Relaxed surfaces of IrSbTe (P213)

Miller indices refer to the conventional cell with roughly a = 6.4 Å. A slab's termination, or an adsorbate's site, needn't be the most stable one. Unless it was free, the lattice is the bulk crystal's, which may come from another functional.

A (100) slab (8 Ir, 8 Sb and 8 Te atoms), relaxed in r2SCAN+rVV10:
24
Lattice="6.4241 0 0 0 6.4241 0 0 0 25.5867" pbc="T T F"
Sb 2.276 0.981 7.194
Te 0.826 4.135 7.17
Ir 0.046 0.016 8.144
Ir 3.135 3.21 8.17
Sb 5.587 2.424 8.745
Te 4 5.654 8.682
Te 2.395 2.331 10.407
Sb 0.822 5.531 10.389
Ir 6.406 3.173 11.168
Ir 3.195 6.363 11.184
Te 5.613 0.749 11.982
Sb 4.023 3.974 11.994
Sb 2.401 0.762 13.592
Te 0.811 3.962 13.605
Ir 3.229 3.151 14.403
Ir 0.018 6.385 14.418
Sb 5.602 2.319 15.197
Te 4.03 5.543 15.179
Sb 0.837 5.636 16.841
Te 2.424 2.442 16.905
Ir 6.378 3.229 17.443
Ir 3.289 6.423 17.417
Te 5.599 0.923 18.417
Sb 4.148 4.193 18.392

A (201) slab (16 Ir, 16 Sb and 16 Te atoms), relaxed in r2SCAN+rVV10:
48
Lattice="6.4241 0 0 0 14.3647 0 0 0 25.1045" pbc="T T F"
Sb 3.482 1.864 7.138
Sb 2.272 12.523 7.201
Ir 3.325 4.299 7.793
Te 2.301 6.734 7.769
Te 4.049 10.356 7.832
Ir 6.419 11.44 7.797
Te 5.784 4.599 8.408
Te 0.819 1.178 8.485
Ir 3.241 14.352 8.946
Ir 0.017 7.123 9.08
Sb 0.878 9.611 9.344
Sb 5.623 13.286 9.326
Sb 4.003 7.514 9.986
Sb 2.456 3.97 10.123
Ir 0.076 2.89 10.389
Ir 3.218 10.026 10.412
Te 4.083 1.769 10.763
Te 2.454 12.561 10.752
Te 0.795 6.817 11.498
Te 5.634 10.411 11.459
Ir 3.225 5.753 11.836
Ir 0.036 12.952 11.817
Sb 0.859 1.08 12.163
Sb 5.61 4.637 12.187
Sb 2.398 9.728 12.918
Sb 4.071 13.284 12.942
Ir 3.248 1.413 13.287
Ir 0.013 8.611 13.269
Te 2.422 3.954 13.645
Te 4.007 7.548 13.606
Te 0.871 12.595 14.342
Te 5.666 1.803 14.352
Ir 0.006 4.338 14.693
Ir 3.288 11.475 14.716
Sb 5.668 10.395 14.982
Sb 0.791 6.851 15.118
Sb 2.411 1.079 15.778
Sb 4.09 4.754 15.76
Ir 3.229 7.242 16.025
Ir 0.029 0.013 16.159
Te 4.032 13.187 16.62
Te 2.572 9.766 16.696
Ir 3.207 2.925 17.308
Te 0.837 4.009 17.273
Te 5.513 7.63 17.336
Ir 0.113 10.066 17.311
Sb 5.484 1.842 17.904
Sb 0.27 12.501 17.966

A (110) slab (12 Ir, 12 Sb and 12 Te atoms), relaxed in r2SCAN+rVV10:
36
Lattice="6.4241 0 0 0 9.085 0 0 0 27.9438" pbc="T T F"
Te 6.144 6.825 7.165
Te 4.068 3.35 8.198
Sb 2.355 5.661 8.286
Ir 6.365 4.553 8.49
Ir 6.355 8.983 8.528
Sb 0.806 2.232 9.391
Sb 3.94 9.082 9.354
Ir 3.191 2.232 10.524
Ir 3.174 6.845 10.536
Sb 5.535 5.662 10.609
Te 0.774 7.94 10.645
Te 5.61 2.255 11.696
Te 2.378 4.54 11.662
Sb 2.381 1.162 12.806
Ir 6.39 4.555 12.838
Te 3.998 7.959 12.834
Ir 6.423 0 12.887
Sb 4 4.551 13.959
Sb 0.788 6.805 13.985
Sb 5.593 1.109 15.138
Ir 3.211 2.271 15.057
Te 0.786 3.398 15.11
Ir 3.178 6.801 15.106
Te 2.397 0.016 16.247
Te 5.59 6.816 16.282
Te 3.986 3.417 17.299
Sb 2.323 5.695 17.335
Ir 6.403 0.039 17.42
Ir 6.387 4.511 17.408
Sb 4.018 0.039 18.553
Sb 0.728 2.274 18.59
Ir 3.143 2.373 19.416
Ir 3.153 6.804 19.453
Sb 5.567 5.695 19.658
Te 0.856 8.006 19.746
Te 2.932 4.531 20.778

A (210) slab (32 Ir, 32 Sb and 32 Te atoms), relaxed in r2SCAN+rVV10 with the first 44 atoms held:
96
Lattice="12.8482 0 0 0 14.3647 0 0 0 25.8224" pbc="T T F"
Sb 4.027 1.072 11.132
Sb 10.451 1.072 11.132
Te 4.016 4.667 11.115
Te 10.44 4.667 11.115
Te 5.62 8.259 11.117
Te 12.044 8.259 11.117
Sb 5.609 11.834 11.11
Sb 12.033 11.834 11.11
Ir 0.012 5.741 11.491
Ir 6.436 5.741 11.491
Ir 3.224 12.934 11.459
Ir 9.648 12.934 11.459
Sb 0.815 3.238 11.817
Sb 7.239 3.238 11.817
Sb 2.397 6.84 11.839
Sb 8.821 6.84 11.839
Te 2.408 10.415 11.832
Te 8.832 10.415 11.832
Te 0.804 14.007 11.834
Te 7.228 14.007 11.834
Ir 3.2 2.857 12.906
Ir 9.624 2.857 12.906
Ir 6.412 10.071 12.917
Ir 12.836 10.071 12.917
Te 5.62 2.513 13.99
Te 12.044 2.513 13.99
Sb 5.609 6.089 13.983
Sb 12.033 6.089 13.983
Sb 4.027 9.691 14.005
Sb 10.451 9.691 14.005
Te 4.016 13.286 13.988
Te 10.44 13.286 13.988
Ir 3.224 7.188 14.332
Ir 9.648 7.188 14.332
Ir 0.012 14.359 14.364
Ir 6.436 14.359 14.364
Sb 2.397 1.094 14.712
Sb 8.821 1.094 14.712
Te 2.408 4.669 14.705
Te 8.832 4.669 14.705
Te 0.804 8.261 14.707
Te 7.228 8.261 14.707
Sb 0.815 11.856 14.69
Sb 7.239 11.856 14.69
Ir 6.686 7.123 7.543
Ir 2.768 14.28 7.589
Te 0.042 14.045 7.902
Te 5.438 14.011 8.032
Sb 5.402 3.106 8.132
Sb 9.471 6.842 8.064
Te 4.108 10.336 8.063
Sb 11.898 3.2 8.25
Sb 4.135 6.813 8.19
Te 10.496 10.458 8.173
Ir 3.224 4.41 8.732
Ir 0.02 11.463 8.727
Ir 6.359 11.573 8.685
Ir 9.587 4.274 8.782
Te 8.762 1.709 8.898
Te 0.73 5.466 8.905
Sb 0.888 8.993 8.946
Te 2.345 1.918 9.044
Te 7.14 5.167 9.047
Sb 7.265 9.126 8.997
Sb 8.767 12.579 9.009
Sb 2.43 12.324 9.097
Ir 0 1.489 10.049
Ir 6.357 1.454 10.003
Ir 3.245 8.578 9.991
Ir 9.589 8.623 10.021
Ir 6.448 4.324 15.833
Ir 12.811 4.329 15.801
Ir 3.147 11.458 15.803
Ir 9.629 11.456 15.782
Sb 12.072 0.603 16.732
Sb 5.55 0.384 16.789
Sb 10.475 3.885 16.819
Te 10.333 7.774 16.794
Te 11.988 11.079 16.792
Sb 4.103 3.804 16.87
Te 3.941 7.447 16.921
Te 5.532 11.162 16.914
Ir 6.398 8.559 17.046
Ir 3.168 1.339 17.117
Ir 9.653 1.448 17.119
Ir 12.817 8.617 17.073
Sb 7.307 6.13 17.616
Sb 2.29 9.687 17.582
Sb 8.56 9.873 17.636
Te 7.286 2.456 17.693
Te 0.92 2.616 17.703
Sb 12.67 6.085 17.778
Te 2.209 13.264 17.821
Te 9.634 13.261 17.937
Ir 9.849 5.838 18.295
Ir 12.397 13.045 18.268
